Relaxed structures: amorphous SiO2/HfO2 with an oxide layer of 75% Ba and 25% Al

Each slab has the added oxide between SiO2 below and HfO2 above. Learned potentials melted, quenched and relaxed it. DFT then relaxed only its middle, for up to 12 steps.

A slab (Al2Ba6Hf24O105Si24), relaxed in r2SCAN:
161
Lattice="10.5 0 0 0 10.5 0 0 0 29" pbc="T T F"
O 6.786 10.088 5.07
O 1.712 0.873 5.198
O 9.535 0.22 5.275
O 4.285 0.281 5.263
O 4.627 8.132 5.329
O 7.779 2.079 5.629
O 3.583 2.873 5.622
O 4.343 5.45 5.577
O 2.183 6.984 5.645
Si 5.308 9.598 5.681
Si 8.001 0.454 5.808
Si 3.167 1.306 5.831
Si 0.483 0.132 6.01
Si 3.774 6.914 6.041
O 9.868 6.897 5.954
O 8.024 4.979 6.221
O 0.832 9.074 6.283
Si 4.42 4.039 6.405
Si 0.841 7.464 6.432
Si 7.532 3.424 6.553
O 5.934 3.531 6.611
Si 8.569 6.41 6.843
O 7.524 7.674 7.085
O 5.565 9.463 7.277
O 7.997 10.326 7.337
O 3.092 1.121 7.436
O 0.487 0.898 7.457
O 3.866 6.94 7.685
Si 7.041 9.083 7.839
O 8.294 2.97 7.904
O 3.903 4.361 7.919
O 1.005 6.893 7.956
Si 1.804 0.98 8.401
O 9.058 6.115 8.354
Si 3.947 5.738 8.792
Si 0.035 6.138 9.04
O 0.571 4.634 9.1
O 1.654 2.352 9.164
O 2.178 10.219 9.35
O 7.017 9.09 9.395
Si 8.181 3.094 9.546
O 5.435 5.692 9.482
O 7.59 4.556 10.007
O 7.181 1.868 10.089
Si 0.678 3.329 10.056
O 3.017 5.616 10.113
Ba 4.217 2.783 10.204
O 9.639 2.781 10.152
O 4.422 8.995 10.333
O 10.426 6.789 10.508
Si 6.001 8.836 10.616
Si 6.542 5.675 10.689
Si 3.072 9.93 10.72
O 6.593 7.342 11.044
O 3.502 0.794 11.385
O 1.509 3.442 11.365
Si 6.969 1.163 11.584
O 6.501 10.059 11.608
O 2.098 9.116 11.704
Si 3.055 5.546 11.826
Si 0.087 6.517 12.14
O 6.38 5.091 12.156
O 5.88 2.105 12.289
O 3.859 4.204 12.349
O 8.381 1.161 12.366
O 1.533 5.822 12.368
O 3.889 6.776 12.418
O 9.325 5.875 12.846
O 0.127 8.029 12.853
Si 1.444 8.94 13.173
Ba 2.232 2.242 13.405
Ba 7.844 8.03 13.376
Hf 5.787 3.755 13.535
Si 8.86 1.967 13.706
O 10.196 2.784 13.717
O 0.861 10.38 13.769
Al 3.675 7.116 14.133
O 7.585 2.869 14.235
O 2.459 8.362 14.243
O 5.288 7.566 14.645
O 9.05 0.732 14.83
O 4.493 2.893 14.815
O 3.122 5.688 15.113
Si 0.071 0.158 15.198
O 5.958 4.958 15.323
Ba 9.394 4.68 15.404
O 8.152 6.908 15.603
O 10.287 9.205 15.838
O 0.895 1.202 16.108
Hf 4.117 4.404 16.126
Hf 6.1 6.909 16.282
Ba 6.85 1.385 16.412
O 6.934 8.931 16.359
Hf 8.889 8.295 16.894
O 3.223 3.027 17.358
O 4.834 8.03 17.547
O 8.2 3.296 17.631
O 0.596 3.69 17.788
O 4.803 5.52 17.768
O 9.904 6.573 17.772
Hf 1.69 1.842 17.909
O 2.149 7.17 17.905
O 8.196 10.17 17.907
O 2.351 10.289 17.955
O 7.355 7.178 18.117
Al 1.539 8.771 18.367
O 5.389 0.416 18.522
Hf 1.087 5.452 18.525
Hf 6.397 9.085 18.473
O 10.358 8.956 18.722
O 10.48 1.546 19.103
Hf 3.89 7.018 19.102
Hf 9.188 3.27 19.265
Ba 5.163 3.339 19.393
Hf 8.719 6.616 19.508
Hf 3.757 10.325 19.496
Hf 9.252 10.494 19.534
O 2.792 1.587 19.804
O 2.684 5.344 19.773
O 7.678 4.99 19.93
O 10.219 5.135 19.858
O 2.512 8.625 19.895
O 5.042 8.596 19.902
O 7.984 1.659 19.952
O 7.945 8.678 19.997
O 3.835 3.373 21.589
O 9.086 3.369 21.585
O 3.836 6.872 21.588
O 9.085 6.868 21.586
O 3.835 10.37 21.588
O 9.084 10.367 21.586
O 1.307 3.369 21.785
O 6.558 3.368 21.783
O 1.307 6.871 21.783
O 6.556 6.868 21.781
O 1.307 10.371 21.784
O 6.556 10.369 21.781
Hf 2.419 1.62 22.072
Hf 7.669 1.619 22.068
Hf 2.42 5.122 22.072
Hf 7.67 5.119 22.068
Hf 2.421 8.621 22.071
Hf 7.669 8.619 22.069
Hf 5.084 3.369 23.173
Hf 10.332 3.368 23.172
Hf 5.083 6.868 23.172
Hf 10.332 6.868 23.172
Hf 5.084 10.368 23.173
Hf 10.334 10.368 23.173
O 3.786 1.622 23.546
O 9.035 1.621 23.544
O 3.786 5.125 23.548
O 9.036 5.12 23.544
O 3.787 8.621 23.547
O 9.036 8.619 23.544
O 0.978 1.618 23.596
O 6.228 1.618 23.595
O 0.977 5.119 23.594
O 6.228 5.118 23.594
O 0.978 8.619 23.596
O 6.229 8.618 23.592

A slab (Al2Ba6Hf24O105Si24), relaxed in r2SCAN:
161
Lattice="10.5 0 0 0 10.5 0 0 0 29" pbc="T T F"
O 10.209 9.089 5.139
O 7.659 10.104 5.13
O 9.969 1.146 5.227
O 5.818 1.536 5.244
O 5.078 9.391 5.204
O 4.571 6.675 5.32
O 2.568 8.235 5.34
O 1.618 2.688 5.49
Si 6.171 0 5.705
O 4.926 4.071 5.691
O 2.42 5.132 5.731
Si 9.177 10.267 5.66
Si 4.148 8.184 5.794
O 7.561 3.459 5.879
Si 1.2 8.951 5.854
O 1.77 10.483 5.865
Si 0.911 1.338 5.996
Si 6.017 2.934 6.083
Si 4.015 5.354 6.109
Si 1.333 4.062 6.324
O 10.188 4.301 6.331
Si 8.727 3.839 6.968
O 0.701 8.116 7.158
O 6.209 0.022 7.335
O 9.097 10.41 7.3
O 4.386 8.223 7.416
O 0.667 1.459 7.595
O 5.759 2.565 7.654
O 4.184 5.686 7.717
O 1.819 3.884 7.846
O 8.077 5.046 7.829
O 8.884 2.545 7.941
Si 9.695 1.157 8.186
Si 5.887 1.155 8.445
Si 4.749 7.035 8.477
O 6.361 6.863 8.687
Si 0.97 7.788 8.692
O 1.298 6.22 8.766
O 4.473 0.659 9.028
Si 7.069 5.423 9.068
O 2.196 8.797 9.06
Si 1.763 4.747 9.223
O 6.981 1.244 9.631
O 5.774 4.559 9.625
O 10.014 0.818 9.72
O 10.393 8.056 9.91
O 3.141 4.98 10.035
O 4.229 7.459 9.963
O 0.707 4.054 10.248
O 8.091 5.332 10.32
O 4.004 2.665 10.446
Si 3.053 8.52 10.391
Si 3.899 0.975 10.519
O 2.201 1.095 10.504
Si 4.457 4.168 10.511
Si 0.662 0.854 10.873
O 3.751 9.796 11.032
Si 6.868 1.436 11.271
O 2.014 7.828 11.46
Si 0.392 8.323 11.472
O 5.282 1.049 11.61
O 7.252 3.016 11.569
Si 8.01 4.448 11.678
O 0.484 9.958 11.677
Si 0.442 3.655 11.805
O 0.214 2.023 11.92
O 7.76 0.403 12.069
O 4.719 4.529 12.098
Ba 5.956 8.892 12.215
O 9.49 4.253 12.277
O 7.192 5.412 12.702
O 10.151 7.762 12.739
O 1.507 4.088 12.892
Si 5.658 5.202 13.265
O 5.113 6.662 13.613
Ba 3.555 2.512 13.862
Ba 2.411 6.412 13.892
Ba 9.404 10.295 13.938
O 4.168 9.988 14.067
O 5.82 4.272 14.567
O 6.995 9.243 14.561
O 1.571 0.808 14.83
O 5.81 1.757 14.863
Al 2.732 10.045 15.129
Ba 0.147 3.141 15.211
Ba 7.309 6.829 15.289
Hf 5.632 10.425 15.385
Al 6.891 3.029 15.509
O 2.504 4.441 15.595
O 2.376 8.38 15.585
O 8.229 1.666 15.729
O 8.18 4.318 15.907
O 3.79 0.111 16.507
O 3.995 6.364 17.306
O 6.422 10.193 17.31
O 6.511 2.917 17.38
O 1.308 2.791 17.5
Hf 2.831 4.653 17.513
O 1.41 6.354 17.48
Hf 2.648 7.962 17.523
Hf 7.926 1.117 17.644
O 3.849 2.838 17.555
O 6.817 6.174 17.641
O 1.683 9.83 17.742
O 9.488 0.045 17.889
Hf 2.689 1.173 17.878
Hf 7.885 4.466 17.924
O 8.906 2.645 18.522
O 9.697 4.923 18.566
O 4.273 8.377 18.699
O 9.643 8.013 18.873
Hf 5.382 6.491 18.96
Hf 5.256 2.884 19.075
Hf 0.238 3.042 19.142
Hf 0.23 9.673 19.102
Hf 5.574 9.84 19.141
O 4.17 0.965 19.227
O 4.308 4.696 19.157
Hf 0.277 6.477 19.152
O 6.78 1.118 19.524
O 1.275 1.183 19.554
O 6.764 4.444 19.614
O 1.541 4.6 19.557
O 1.655 8.038 19.563
O 6.609 8.144 19.64
O 0.307 2.856 21.227
O 5.557 2.858 21.231
O 0.312 6.359 21.23
O 5.56 6.356 21.23
O 0.309 9.86 21.23
O 5.56 9.859 21.232
O 2.835 2.858 21.429
O 8.086 2.857 21.427
O 2.839 6.356 21.428
O 8.088 6.357 21.425
O 2.838 9.858 21.428
O 8.087 9.857 21.434
Hf 1.724 1.106 21.713
Hf 6.975 1.107 21.717
Hf 1.725 4.607 21.714
Hf 6.974 4.607 21.714
Hf 1.726 8.107 21.714
Hf 6.976 8.107 21.716
Hf 4.31 2.857 22.819
Hf 9.561 2.856 22.815
Hf 4.312 6.355 22.817
Hf 9.561 6.356 22.815
Hf 4.312 9.857 22.817
Hf 9.564 9.856 22.818
O 0.36 1.108 23.187
O 3.167 1.107 23.24
O 5.608 1.109 23.189
O 8.418 1.109 23.242
O 0.357 4.606 23.185
O 3.165 4.607 23.243
O 5.607 4.606 23.188
O 8.416 4.607 23.238
O 0.359 8.108 23.186
O 3.168 8.108 23.239
O 5.609 8.105 23.188
O 8.418 8.104 23.242

A slab (Al2Ba6Hf24O105Si24), relaxed in r2SCAN:
161
Lattice="10.5 0 0 0 10.5 0 0 0 30" pbc="T T F"
O 7.376 3.233 5.296
O 6.539 0.26 5.704
Si 7.037 1.801 6.081
O 9.09 5.178 6.196
Si 7.638 4.477 6.337
O 6.461 5.6 6.25
O 8.537 1.467 6.609
O 4.227 7.091 6.71
O 10.352 9.984 6.666
O 5.668 2.308 6.821
O 6.605 8.215 6.769
O 0.634 2.072 6.889
O 10.481 7.232 6.924
Si 6.073 9.755 6.921
Si 5.798 6.813 7.079
O 4.453 9.65 7.058
Si 9.944 0.983 7.196
O 2.06 8.692 7.191
O 3.15 3.108 7.286
O 0.946 4.693 7.298
Si 10.15 5.696 7.322
Si 0.469 8.68 7.441
Si 3.575 8.362 7.528
Si 1.544 3.213 7.627
O 7.687 3.846 7.835
Si 4.573 2.698 7.947
O 6.627 10.364 8.336
O 5.784 6.479 8.686
O 9.738 0.863 8.796
O 9.519 5.755 8.815
O 4.537 1.378 8.903
O 5.279 3.87 8.862
O 0.088 8.867 9.023
O 3.736 7.984 9.117
O 1.504 2.949 9.215
Si 6.876 3.673 9.219
Si 5.978 0.838 9.468
O 6.938 2.119 9.727
Si 10.436 10.273 9.807
Si 4.904 7.126 9.916
O 7.668 4.54 10.318
Si 9.124 5.324 10.332
O 1.381 10.421 10.412
O 6.006 8.155 10.599
Si 1.076 3.338 10.798
O 10.4 4.456 10.802
O 9.173 10.018 10.798
O 5.64 0.213 10.88
O 4.264 6.266 11.072
O 8.856 6.472 11.44
Ba 3.129 1.037 11.516
O 0.399 2.073 11.615
O 2.438 3.649 11.576
Si 5.905 9.317 11.676
Si 8.837 9.796 12.323
O 7.245 9.602 12.517
Ba 1.732 7.896 12.583
O 4.623 9.263 12.64
O 9.532 8.46 12.91
Ba 4.263 4.726 12.996
Si 9.016 6.88 13.038
Si 0.308 1.347 13.103
O 1.366 0.111 13.225
O 9.282 0.612 13.159
O 10.202 6.124 13.733
O 7.524 6.873 13.78
O 0.408 2.31 14.349
Al 4.724 9.587 14.366
O 2.726 6.144 14.486
O 4.596 0.786 14.69
O 3.355 8.636 14.862
O 6.242 8.972 14.979
O 5.201 6.62 15.122
Si 6.652 7.412 15.076
Si 3.6 7.108 15.434
Ba 8.021 0.588 15.566
Ba 0.645 4.548 15.665
O 4.676 3.156 15.885
O 9.404 8.964 15.901
Ba 1.212 10.373 15.897
Si 4.564 1.536 16.142
O 7.492 7.141 16.439
Si 8.976 7.788 16.873
O 3.211 1.143 16.962
O 5.946 1.166 16.956
O 9.832 1.504 16.98
O 3.3 7.25 16.997
O 9.993 6.543 17.11
O 2.747 4.682 17.278
Al 4.254 3.922 17.398
O 8.907 8.276 18.456
O 4.926 5.119 18.586
Hf 2.785 6.208 18.646
O 4.422 2.645 18.666
Hf 10 1.244 18.848
O 6.373 8.678 18.844
O 1.127 10.404 18.759
O 8.068 0.401 18.85
O 1.238 2.435 18.88
O 0.933 5.146 18.907
O 4.542 0.036 19.046
Hf 6.222 1.114 18.978
Hf 2.84 1.181 19.125
O 8.032 5.652 19.096
Hf 9.994 6.563 19.238
Hf 6.205 6.708 19.308
O 1.386 7.604 19.281
O 4.214 7.346 19.705
O 9.552 2.863 20.014
O 6.547 2.805 20.056
Hf 8.042 9.171 20.241
Hf 1.11 3.8 20.342
Hf 4.586 3.847 20.385
Hf 8.071 4.131 20.439
Hf 4.837 9.091 20.415
Hf 0.931 9.189 20.415
O 2.908 5.105 20.624
O 2.963 2.537 20.706
O 9.74 7.962 20.723
O 6.402 0.012 20.847
O 9.856 0.008 20.763
O 2.807 10.149 20.8
O 6.205 5.202 20.891
O 9.896 5.198 20.908
O 6.566 7.809 20.991
O 1.116 4.043 22.511
O 4.61 4.043 22.509
O 8.113 4.048 22.505
O 1.111 9.294 22.508
O 4.619 9.295 22.506
O 8.109 9.296 22.508
O 1.112 1.319 22.707
O 4.615 1.319 22.701
O 8.113 1.324 22.692
O 1.115 6.568 22.703
O 4.613 6.571 22.699
O 8.112 6.571 22.7
Hf 2.862 0.206 22.991
Hf 6.365 0.203 22.99
Hf 9.86 0.206 22.991
Hf 2.864 5.454 22.995
Hf 6.362 5.455 22.99
Hf 9.863 5.457 22.991
Hf 1.113 2.792 24.095
Hf 4.615 2.788 24.092
Hf 8.113 2.79 24.087
Hf 1.113 8.04 24.091
Hf 4.614 8.04 24.09
Hf 8.112 8.04 24.092
O 2.865 1.641 24.518
O 6.367 1.639 24.515
O 9.858 1.642 24.518
O 2.862 4.082 24.469
O 6.361 4.081 24.461
O 9.861 4.084 24.462
O 2.865 6.892 24.518
O 6.362 6.89 24.517
O 9.863 6.892 24.517
O 2.863 9.333 24.459
O 6.362 9.332 24.466
O 9.858 9.333 24.463

A slab (Al2Ba6Hf24O105Si24), relaxed in r2SCAN:
161
Lattice="10.5 0 0 0 10.5 0 0 0 29" pbc="T T F"
O 6.931 1.698 5
O 6.355 4.455 5.23
O 7.755 9.486 5.224
O 8.863 3.273 5.349
O 6.727 7.056 5.499
Si 7.271 3.165 5.644
O 9.401 7.14 5.587
Si 6.895 0.259 5.802
O 0.881 2.665 5.837
O 5.298 10.439 5.804
O 4.234 6.1 5.914
Si 8.002 7.991 5.886
Si 5.842 5.8 6.045
O 1.516 6.285 6.053
O 3.029 1.208 6.422
O 3.01 3.944 6.444
Si 10.006 3.238 6.486
Si 2.876 5.554 6.638
Si 10.464 6.344 6.593
Si 2.219 2.569 6.756
O 10.113 4.796 6.932
Si 4.367 0.51 7.007
O 7.133 3.147 7.257
O 7.339 0.576 7.36
O 8.03 8.326 7.471
O 6.109 5.636 7.632
O 9.803 2.257 7.805
O 5.075 1.674 7.91
O 10.271 7.116 8.017
O 4.183 9.731 7.97
Si 6.678 1.872 8.127
O 2.779 5.827 8.238
O 1.797 2.549 8.336
Si 8.895 7.682 8.675
Si 0.381 2.202 9
O 4.534 7.61 9.146
Si 6.656 5.47 9.168
O 7.848 6.588 9.312
Si 4.607 9.173 9.419
Si 3.8 6.222 9.482
O 6.979 1.753 9.677
O 0.495 0.812 9.821
O 5.139 5.344 9.843
O 6.062 9.769 9.786
O 7.458 4.235 9.893
O 9.152 8.709 9.901
O 0.005 3.373 10.027
Si 6.461 0.594 10.678
O 3.677 9.452 10.727
O 2.849 6.349 10.802
Si 0.657 0.578 11.428
Si 8.756 9.306 11.418
O 7.777 0.098 11.47
O 5.067 0.987 11.458
Si 7.676 4.037 11.518
Si 0.074 3.339 11.634
O 2.211 0.642 11.915
O 10.318 9.773 11.852
Si 3.761 0.039 11.955
O 1.553 3.834 12.036
O 9.307 4.303 12.021
O 6.901 5.358 12.107
O 10.431 1.83 12.196
O 7.19 2.728 12.226
Ba 10.426 6.88 12.229
O 4.403 4.128 12.348
Si 3.122 6.823 12.363
O 8.3 8.198 12.43
O 4.755 6.779 12.564
Si 5.47 5.307 12.881
O 2.27 8.033 12.861
Si 2.882 3.97 13.011
O 2.612 5.567 13.354
O 4.126 10.318 13.493
Ba 5.673 2.208 14.139
O 2.954 2.891 14.16
O 5.758 5.112 14.429
Ba 5.579 8.363 14.592
O 9.984 6.998 14.694
Ba 1.814 0.572 15.016
O 9.482 0.032 15.116
Ba 8.162 5.241 15.468
Ba 1.79 6.326 15.681
Hf 9.44 8.635 15.78
Al 9.173 1.528 15.981
O 7.652 2.429 15.953
O 0.169 2.469 15.989
O 7.599 7.787 16.054
O 3.678 7.987 16.121
O 0.679 8.552 16.706
O 2.233 4.026 17.729
O 9.126 4.017 17.749
O 8.832 9.382 17.676
O 2.213 1.41 17.774
O 5.533 1.435 17.839
O 9.177 1.433 17.816
O 5.587 3.906 17.766
O 5.725 6.62 17.845
O 5.729 9.178 17.797
O 9.379 6.838 17.918
Hf 0.439 2.82 18.001
Hf 4.088 7.878 18.001
Hf 7.326 2.735 18.064
O 2.104 6.954 18.14
Hf 7.39 7.999 18.147
Hf 3.9 2.786 18.262
Al 0.456 7.833 18.373
O 3.664 9.511 19.178
Hf 9.11 0.041 19.319
Hf 5.631 0.063 19.31
O 0.483 9.428 19.27
Hf 2.067 0.205 19.416
Hf 5.681 5.304 19.377
Hf 2.167 5.382 19.417
Hf 9.186 5.367 19.351
O 0.434 4.246 19.516
O 7.408 4.186 19.541
O 7.386 1.456 19.717
O 3.901 4.175 19.685
O 7.38 9.441 19.695
O 0.391 1.509 19.762
O 3.986 6.69 19.823
O 7.435 6.697 19.799
O 3.873 1.483 19.852
O 0.393 6.748 19.894
O 2.154 0.325 21.491
O 5.657 0.326 21.491
O 9.152 0.319 21.488
O 2.149 5.574 21.489
O 5.655 5.576 21.486
O 9.158 5.569 21.487
O 9.154 2.845 21.683
O 2.155 2.85 21.68
O 5.654 2.852 21.677
O 2.155 8.1 21.68
O 5.654 8.102 21.678
O 9.156 8.097 21.68
Hf 0.405 1.731 21.972
Hf 3.904 1.735 21.972
Hf 7.403 1.732 21.973
Hf 0.404 6.98 21.973
Hf 3.903 6.986 21.97
Hf 7.404 6.983 21.968
Hf 2.154 4.318 23.071
Hf 5.655 4.319 23.068
Hf 9.155 4.317 23.071
Hf 2.155 9.567 23.073
Hf 5.655 9.568 23.071
Hf 9.155 9.566 23.071
O 0.402 0.357 23.443
O 3.905 0.36 23.443
O 7.405 0.359 23.447
O 0.402 5.608 23.448
O 3.903 5.61 23.439
O 7.404 5.611 23.439
O 0.406 3.166 23.498
O 3.905 3.169 23.497
O 7.401 3.169 23.498
O 0.405 8.416 23.499
O 3.906 8.418 23.499
O 7.403 8.418 23.494

A slab (Al2Ba6Hf24O105Si24), relaxed in r2SCAN:
161
Lattice="10.5 0 0 0 10.5 0 0 0 30" pbc="T T F"
O 0.493 5.216 5.39
O 2.573 7.153 5.577
O 10.473 7.84 5.832
O 10.097 2.412 5.993
Si 1.056 6.641 6.015
O 5.292 7.533 6.097
O 3.752 9.564 6.13
O 7.954 8.522 6.243
Si 0.107 3.94 6.382
Si 3.743 7.962 6.43
O 7.368 5.939 6.457
O 5.491 1.182 6.596
Si 6.806 7.455 6.713
O 10.063 10.273 6.72
Si 9.496 8.738 6.785
O 2.925 1.389 6.868
Si 4.159 0.345 7.022
O 8.011 1.134 7.13
Si 9.605 1.288 7.101
O 1.523 3.655 7.086
O 6.892 3.44 7.25
O 9.396 4.462 7.319
Si 6.64 1.864 7.527
Si 7.82 4.749 7.483
O 1.114 6.364 7.607
Si 2.595 2.684 7.759
O 3.295 7.754 7.994
O 3.906 3.559 8.078
O 6.683 7.696 8.325
O 9.544 8.254 8.346
O 5.128 5.672 8.546
O 10.08 1.79 8.595
O 4.412 10.347 8.558
Si 2.109 6.927 8.739
O 7.615 5.301 9.001
O 6.284 1.548 9.092
O 2.072 2.208 9.195
Si 4.027 4.717 9.199
Si 6.416 6.373 9.209
O 2.703 5.624 9.484
Si 5.411 0.348 9.739
O 1.252 7.884 9.722
Si 10.088 7.94 9.832
Si 0.551 2.14 9.883
O 6.093 9.524 10.34
O 9.598 6.562 10.492
O 4.576 4.194 10.61
O 0.332 3.577 10.668
O 6.217 6.868 10.714
O 4.547 1.065 10.9
O 9.783 9.097 10.913
O 0.398 1.048 10.988
Ba 2.338 10.064 11.016
Si 5.625 8.261 11.322
O 4.086 8.224 11.655
Si 9.584 6.117 12.084
O 2.58 3.745 12.193
Si 0.963 3.865 12.195
Si 4.157 4.138 12.194
O 0.584 5.476 12.405
Si 4.895 1.274 12.509
O 8.395 5.169 12.484
O 6.447 0.697 12.61
O 6.586 8.475 12.645
Si 9.915 9.052 12.562
Ba 8.431 2.636 12.652
O 5.028 2.863 12.756
O 9.531 7.507 12.975
O 4.461 5.417 13.075
O 0.865 9.409 13.093
O 8.715 10.02 13.185
O 3.795 0.488 13.31
O 0.375 2.946 13.347
Si 7.082 9.863 13.309
Ba 2.633 7.145 13.758
Ba 6.68 5.861 14.374
Ba 1.9 1.057 14.834
O 7.4 3.395 14.838
O 6.66 9.868 14.826
O 4.284 8.017 15.646
Al 5.397 9.35 15.921
Si 6.827 3.268 16.336
O 1.333 9.372 16.264
O 5.288 2.705 16.363
O 4.122 10.384 16.54
Ba 9.062 10.257 16.761
O 2.205 6.533 16.865
O 6.923 4.856 16.953
Hf 2.793 8.471 17.075
Al 4.394 1.494 17.222
O 7.599 2.087 17.234
O 6.622 9.131 17.161
O 2.731 2.095 17.317
O 10.457 0.921 18.595
O 0.071 7.038 18.648
O 5.312 0.95 18.721
Hf 1.641 5.912 18.655
O 5.554 7.182 18.842
O 8.37 3.894 18.892
O 0.834 3.975 18.887
Hf 1.651 1.972 18.958
Hf 7.063 5.511 18.985
O 5.818 3.87 19.065
O 2.81 7.829 19.085
Hf 6.614 9.026 19.058
Hf 7.128 2.204 19.23
O 8.038 7.73 19.261
O 7.907 0.09 19.405
O 2.606 0.179 19.461
O 3.237 5.449 19.962
O 3.181 2.49 20.274
Hf 4.262 7.224 20.323
Hf 9.678 0.546 20.412
Hf 4.202 0.649 20.408
Hf 9.753 3.967 20.354
Hf 9.692 7.295 20.38
Hf 4.479 3.958 20.513
O 8.446 5.626 20.548
O 8.498 2.231 20.7
O 5.236 9.213 20.664
O 0.498 2.139 20.888
O 0.488 5.717 20.904
O 5.658 5.702 20.922
O 10.438 9.188 20.862
O 5.686 2.168 20.957
O 9.693 3.944 22.549
O 4.441 0.446 22.557
O 9.692 0.443 22.553
O 4.441 3.95 22.559
O 4.441 7.446 22.56
O 9.69 7.443 22.55
O 6.971 0.442 22.743
O 6.971 3.942 22.745
O 1.721 0.442 22.757
O 1.722 3.941 22.753
O 1.721 7.444 22.755
O 6.968 7.44 22.751
Hf 0.608 2.192 23.038
Hf 5.856 2.192 23.035
Hf 0.609 5.692 23.035
Hf 5.854 5.69 23.042
Hf 0.608 9.191 23.038
Hf 5.856 9.192 23.037
Hf 3.195 0.442 24.145
Hf 8.442 0.44 24.135
Hf 3.194 3.942 24.146
Hf 8.444 3.939 24.134
Hf 3.194 7.442 24.147
Hf 8.445 7.439 24.136
O 4.491 2.195 24.511
O 9.739 2.195 24.509
O 4.491 5.693 24.521
O 9.74 5.689 24.506
O 4.493 9.195 24.515
O 9.74 9.188 24.509
O 2.049 2.192 24.57
O 7.298 2.19 24.558
O 2.048 5.693 24.566
O 7.299 5.688 24.564
O 2.05 9.193 24.57
O 7.299 9.193 24.559

A slab (Al2Ba6Hf24O105Si24), relaxed in r2SCAN:
161
Lattice="10.5 0 0 0 10.5 0 0 0 29" pbc="T T F"
O 1.396 0.926 5.055
O 4.021 1.155 5.097
O 2.792 8.955 5.102
O 6.609 2.054 5.251
O 0.823 3.657 5.361
Si 2.76 0.124 5.515
O 9.337 1.757 5.503
O 4.731 3.863 5.625
O 4.261 6.503 5.552
Si 0.438 2.083 5.745
Si 5.057 2.26 5.783
O 1.676 6.366 5.95
Si 2.963 7.455 5.933
O 9.622 5.495 6.162
Si 7.914 2.068 6.256
Si 0.707 5.04 6.299
Si 5.08 5.308 6.35
O 6.716 5.609 6.363
Si 8.201 5.135 6.932
O 8.079 3.522 6.96
O 2.84 0.066 7.135
O 0.707 1.94 7.327
O 7.493 1.018 7.446
O 5.08 1.998 7.396
O 3.342 8.028 7.41
O 5.368 9.921 7.709
O 1.086 4.467 7.811
O 4.499 5.243 7.88
Si 3.788 9.513 7.903
Si 6.01 0.874 8.125
O 8.447 5.785 8.389
Si 0.792 3.009 8.53
O 9.948 2.618 9.309
Si 4.625 5.608 9.405
O 7.954 8.163 9.405
O 3.324 9.259 9.547
O 3.415 6.648 9.577
Si 7.696 6.565 9.576
O 5.871 1.342 9.693
O 1.921 2.991 9.746
O 6.108 6.215 9.729
O 9.104 0.08 9.931
O 4.217 4.237 10.111
Si 9.367 1.614 10.422
Si 2.859 7.864 10.43
Si 8.294 9.28 10.546
O 7.986 2.271 10.749
O 1.229 7.922 10.686
O 8.574 6.024 10.792
Si 2.919 3.698 10.923
Si 6.438 2.121 11.062
O 6.885 9.6 11.237
O 6.199 3.68 11.48
Ba 2.265 0.446 11.555
O 9.331 8.675 11.607
O 2.409 5.045 11.733
O 10.301 1.687 11.782
O 3.445 7.507 11.915
O 3.292 2.595 11.993
Si 0.236 8.005 12.042
Si 8.946 5.582 12.271
O 6.137 1.259 12.373
O 9.501 4.089 12.379
O 4.394 9.937 12.457
Si 5.97 10.12 12.524
Si 3.321 6.034 12.696
Si 6.206 4.565 12.825
O 4.872 5.482 12.833
O 10.161 6.592 12.752
O 7.495 5.607 13.043
Si 9.796 2.65 13.085
O 0.968 8.951 13.077
O 8.538 1.868 13.684
O 6.627 9.448 13.845
O 6.263 3.647 14.135
O 2.748 6.274 14.142
O 0.378 2.912 14.218
Ba 3.196 8.929 14.602
Al 7.394 2.474 14.888
Ba 3.881 2.581 14.921
Ba 10.152 9.934 15.109
O 1.77 0.883 15.274
O 6.436 1.147 15.493
Ba 0.667 5.85 15.624
Al 0.89 2.289 15.805
Ba 6.234 5.957 15.939
Hf 6.701 9.72 15.873
O 8.385 3.355 15.996
O 1.322 8.355 16.157
O 8.244 8.445 16.297
O 5.131 8.649 16.274
O 1.825 3.671 16.362
O 4.781 4.158 16.641
O 0.026 2.064 17.423
O 10.215 4.624 17.942
O 10.168 9.858 17.943
O 6.79 2.168 18.043
Hf 8.584 3.269 17.971
O 7.092 4.721 17.971
O 6.896 9.921 17.982
O 3.277 10.127 17.978
Hf 1.622 8.688 18.08
O 3.342 2.52 18.305
Hf 4.77 8.624 18.331
Hf 1.491 3.353 18.377
Hf 5.216 3.384 18.382
O 0.122 7.35 18.423
O 3.187 7.497 18.372
Hf 8.621 8.556 18.367
O 6.264 7.289 18.451
O 8.727 1.808 19.496
Hf 10.327 0.598 19.554
Hf 3.313 0.846 19.6
Hf 6.858 0.757 19.553
Hf 6.898 5.809 19.63
Hf 10.223 5.779 19.608
O 1.426 1.82 19.726
O 8.536 7.06 19.7
O 5.118 1.764 19.854
O 1.417 4.64 19.931
O 8.592 4.511 20.016
O 5.251 4.622 19.958
O 5.059 9.739 20
O 1.518 9.756 19.971
O 8.556 9.799 20.019
O 3.326 0.476 21.689
O 6.815 0.476 21.69
O 10.316 0.476 21.687
O 3.324 5.725 21.688
O 6.818 5.727 21.688
O 10.32 5.727 21.686
O 3.322 3.195 21.878
O 6.824 3.196 21.88
O 10.32 3.196 21.876
O 3.319 8.447 21.887
O 6.814 8.445 21.889
O 10.316 8.447 21.89
Hf 1.572 4.31 22.165
Hf 5.072 4.313 22.165
Hf 8.572 4.311 22.166
Hf 1.568 9.558 22.171
Hf 5.067 9.563 22.176
Hf 8.564 9.559 22.173
Hf 3.32 1.724 23.271
Hf 6.82 1.725 23.273
Hf 10.318 1.723 23.27
Hf 3.318 6.971 23.276
Hf 6.814 6.97 23.277
Hf 10.317 6.97 23.276
O 1.568 0.424 23.643
O 8.565 0.425 23.646
O 1.568 5.671 23.642
O 5.069 5.673 23.646
O 8.568 5.673 23.645
O 5.069 0.428 23.652
O 1.569 2.866 23.689
O 5.071 2.871 23.691
O 8.573 2.869 23.695
O 1.568 8.114 23.699
O 5.065 8.117 23.705
O 8.564 8.115 23.701
